Relaxed structures: GaTaO4

Biaxial strain was applied to GaTaO4 in the (010) plane. Positive strain is tensile. The atoms and the rest of the lattice relaxed, so that the only stress is the imposed one.

GaTaO4 (P2/c), -2% biaxial strain in the (010) plane, relaxed in HSE06:
{"group": "P2/c", "cell": {"a": 4.504, "b": 5.683, "c": 4.864, "beta": 90.4}, "sites": [["Ga", "2e", 0, 0.1626, 0.75], ["O", "4g", 0.2308, 0.1135, 0.4209], ["O", "4g", 0.2688, 0.3886, 0.9181], ["Ta", "2f", 0.5, 0.3209, 0.25]]}

GaTaO4 (P2/c), -2% biaxial strain in the (010) plane, relaxed in PBEsol:
{"group": "P2/c", "cell": {"a": 4.506, "b": 5.688, "c": 4.867, "beta": 90.51}, "sites": [["Ga", "2e", 0, 0.1623, 0.75], ["O", "4g", 0.2316, 0.1127, 0.4211], ["O", "4g", 0.2673, 0.3898, 0.9176], ["Ta", "2f", 0.5, 0.3217, 0.25]]}

GaTaO4 (P2/c), -2% biaxial strain in the (010) plane, relaxed in r2SCAN:
{"group": "P2/c", "cell": {"a": 4.502, "b": 5.685, "c": 4.867, "beta": 90.53}, "sites": [["Ga", "2e", 0, 0.1622, 0.75], ["O", "4g", 0.2311, 0.1127, 0.4213], ["O", "4g", 0.2674, 0.3886, 0.9176], ["Ta", "2f", 0.5, 0.3206, 0.25]]}

GaTaO4 (P2/c), -1% biaxial strain in the (010) plane, relaxed in HSE06:
{"group": "P2/c", "cell": {"a": 4.55, "b": 5.626, "c": 4.914, "beta": 90.4}, "sites": [["Ga", "2e", 0, 0.1624, 0.75], ["O", "4g", 0.2298, 0.1141, 0.4206], ["O", "4g", 0.271, 0.3873, 0.919], ["Ta", "2f", 0.5, 0.3207, 0.25]]}

GaTaO4 (P2/c), -1% biaxial strain in the (010) plane, relaxed in PBEsol:
{"group": "P2/c", "cell": {"a": 4.552, "b": 5.63, "c": 4.916, "beta": 90.51}, "sites": [["Ga", "2e", 0, 0.162, 0.75], ["O", "4g", 0.2304, 0.1133, 0.4209], ["O", "4g", 0.2697, 0.3884, 0.9186], ["Ta", "2f", 0.5, 0.3214, 0.25]]}

GaTaO4 (P2/c), -1% biaxial strain in the (010) plane, relaxed in r2SCAN:
{"group": "P2/c", "cell": {"a": 4.548, "b": 5.628, "c": 4.916, "beta": 90.53}, "sites": [["Ga", "2e", 0, 0.1621, 0.75], ["O", "4g", 0.23, 0.1133, 0.4211], ["O", "4g", 0.2696, 0.3873, 0.9186], ["Ta", "2f", 0.5, 0.3203, 0.25]]}

GaTaO4 (P2/c), +1% biaxial strain in the (010) plane, relaxed in HSE06:
{"group": "P2/c", "cell": {"a": 4.642, "b": 5.522, "c": 5.013, "beta": 90.4}, "sites": [["Ga", "2e", 0, 0.1612, 0.75], ["O", "4g", 0.2279, 0.1155, 0.4193], ["O", "4g", 0.2754, 0.3846, 0.9206], ["Ta", "2f", 0.5, 0.3208, 0.25]]}

GaTaO4 (P2/c), +1% biaxial strain in the (010) plane, relaxed in PBEsol:
{"group": "P2/c", "cell": {"a": 4.644, "b": 5.524, "c": 5.016, "beta": 90.51}, "sites": [["Ga", "2e", 0, 0.1609, 0.75], ["O", "4g", 0.2283, 0.1148, 0.4199], ["O", "4g", 0.2743, 0.3853, 0.9202], ["Ta", "2f", 0.5, 0.3215, 0.25]]}

GaTaO4 (P2/c), +1% biaxial strain in the (010) plane, relaxed in r2SCAN:
{"group": "P2/c", "cell": {"a": 4.64, "b": 5.525, "c": 5.016, "beta": 90.53}, "sites": [["Ga", "2e", 0, 0.1611, 0.75], ["O", "4g", 0.228, 0.1147, 0.4199], ["O", "4g", 0.274, 0.3846, 0.9201], ["Ta", "2f", 0.5, 0.3204, 0.25]]}

GaTaO4 (P2/c), +2% biaxial strain in the (010) plane, relaxed in HSE06:
{"group": "P2/c", "cell": {"a": 4.688, "b": 5.475, "c": 5.063, "beta": 90.4}, "sites": [["Ga", "2e", 0, 0.1603, 0.75], ["O", "4g", 0.227, 0.1164, 0.4182], ["O", "4g", 0.2776, 0.3831, 0.9212], ["Ta", "2f", 0.5, 0.3212, 0.25]]}

GaTaO4 (P2/c), +2% biaxial strain in the (010) plane, relaxed in PBEsol:
{"group": "P2/c", "cell": {"a": 4.689, "b": 5.477, "c": 5.065, "beta": 90.51}, "sites": [["Ga", "2e", 0, 0.1601, 0.75], ["O", "4g", 0.2273, 0.1158, 0.4189], ["O", "4g", 0.2767, 0.3836, 0.9209], ["Ta", "2f", 0.5, 0.3218, 0.25]]}

GaTaO4 (P2/c), +2% biaxial strain in the (010) plane, relaxed in r2SCAN:
{"group": "P2/c", "cell": {"a": 4.686, "b": 5.478, "c": 5.065, "beta": 90.53}, "sites": [["Ga", "2e", 0, 0.1604, 0.75], ["O", "4g", 0.2271, 0.1156, 0.4189], ["O", "4g", 0.2762, 0.3831, 0.9208], ["Ta", "2f", 0.5, 0.3207, 0.25]]}

GaTaO4 (P2/c), +2% biaxial strain in the (010) plane, other dimensions held, relaxed in HSE06:
{"group": "P2/c", "cell": {"a": 4.688, "b": 5.572, "c": 5.063, "beta": 90.4}, "sites": [["Ga", "2e", 0, 0.1597, 0.75], ["O", "4g", 0.2273, 0.1181, 0.417], ["O", "4g", 0.278, 0.3828, 0.9209], ["Ta", "2f", 0.5, 0.3224, 0.25]]}

GaTaO4 (P2/c), +2% biaxial strain in the (010) plane, other dimensions held, relaxed in PBEsol:
{"group": "P2/c", "cell": {"a": 4.689, "b": 5.575, "c": 5.065, "beta": 90.51}, "sites": [["Ga", "2e", 0, 0.1593, 0.75], ["O", "4g", 0.2277, 0.1176, 0.4174], ["O", "4g", 0.2771, 0.3834, 0.9204], ["Ta", "2f", 0.5, 0.3232, 0.25]]}

GaTaO4 (P2/c), +2% biaxial strain in the (010) plane, other dimensions held, relaxed in r2SCAN:
{"group": "P2/c", "cell": {"a": 4.686, "b": 5.575, "c": 5.065, "beta": 90.53}, "sites": [["Ga", "2e", 0, 0.1598, 0.75], ["O", "4g", 0.2275, 0.1172, 0.4175], ["O", "4g", 0.2766, 0.3828, 0.9204], ["Ta", "2f", 0.5, 0.3219, 0.25]]}
